Relaxed crystal structures

Mn4FeIr (P4/mmm), relaxed in r2SCAN:
{"group": "P4/mmm", "cell": {"a": 3.069, "c": 8.582}, "sites": [["Ir", "1a", 0, 0, 0], ["Mn", "2h", 0.5, 0.5, 0.1755], ["Mn", "2g", 0, 0, 0.3384], ["Fe", "1d", 0.5, 0.5, 0.5]]}

Mn4FeIr (P4mm), relaxed in r2SCAN:
{"group": "P4mm", "cell": {"a": 2.99, "c": 9.383}, "sites": [["Ir", "1a", 0, 0, 0], ["Mn", "1b", 0.5, 0.5, 0.1701], ["Mn", "1a", 0, 0, 0.3491], ["Mn", "1b", 0.5, 0.5, 0.5243], ["Mn", "1a", 0, 0, 0.685], ["Fe", "1b", 0.5, 0.5, 0.8455]]}

Mn4FeAu (P4/mmm), relaxed in r2SCAN:
{"group": "P4/mmm", "cell": {"a": 3.179, "c": 8.6}, "sites": [["Au", "1a", 0, 0, 0], ["Mn", "2h", 0.5, 0.5, 0.1798], ["Mn", "2g", 0, 0, 0.3428], ["Fe", "1d", 0.5, 0.5, 0.5]]}

Mn4FeIr (P-1), relaxed in r2SCAN:
{"group": "P-1", "cell": {"a": 4.578, "b": 4.677, "c": 4.679, "alpha": 69.23, "beta": 78.44, "gamma": 60.86}, "sites": [["Mn", "2i", 0.3249, 0.3457, 0.9877], ["Mn", "2i", 0.3261, 0.8503, 0.4905], ["Fe", "1a", 0, 0, 0], ["Ir", "1g", 0, 0.5, 0.5]]}

Mn4FeIr (P4/mmm), relaxed in r2SCAN:
{"group": "P4/mmm", "cell": {"a": 3.755, "c": 11.501}, "sites": [["Mn", "2f", 0, 0.5, 0], ["Ir", "2g", 0, 0, 0.17], ["Mn", "2h", 0.5, 0.5, 0.171], ["Mn", "4i", 0, 0.5, 0.3381], ["Fe", "1b", 0, 0, 0.5], ["Fe", "1d", 0.5, 0.5, 0.5]]}

Mn4FeIr (P4/nmm), relaxed in r2SCAN:
{"group": "P4/nmm", "origin": 1, "cell": {"a": 3.845, "c": 11.092}, "sites": [["Mn", "2a", 0, 0, 0], ["Ir", "2c", 0, 0.5, 0.174], ["Mn", "2c", 0, 0.5, 0.8267], ["Mn", "4f", 0, 0, 0.3373], ["Fe", "2c", 0, 0.5, 0.5015]]}
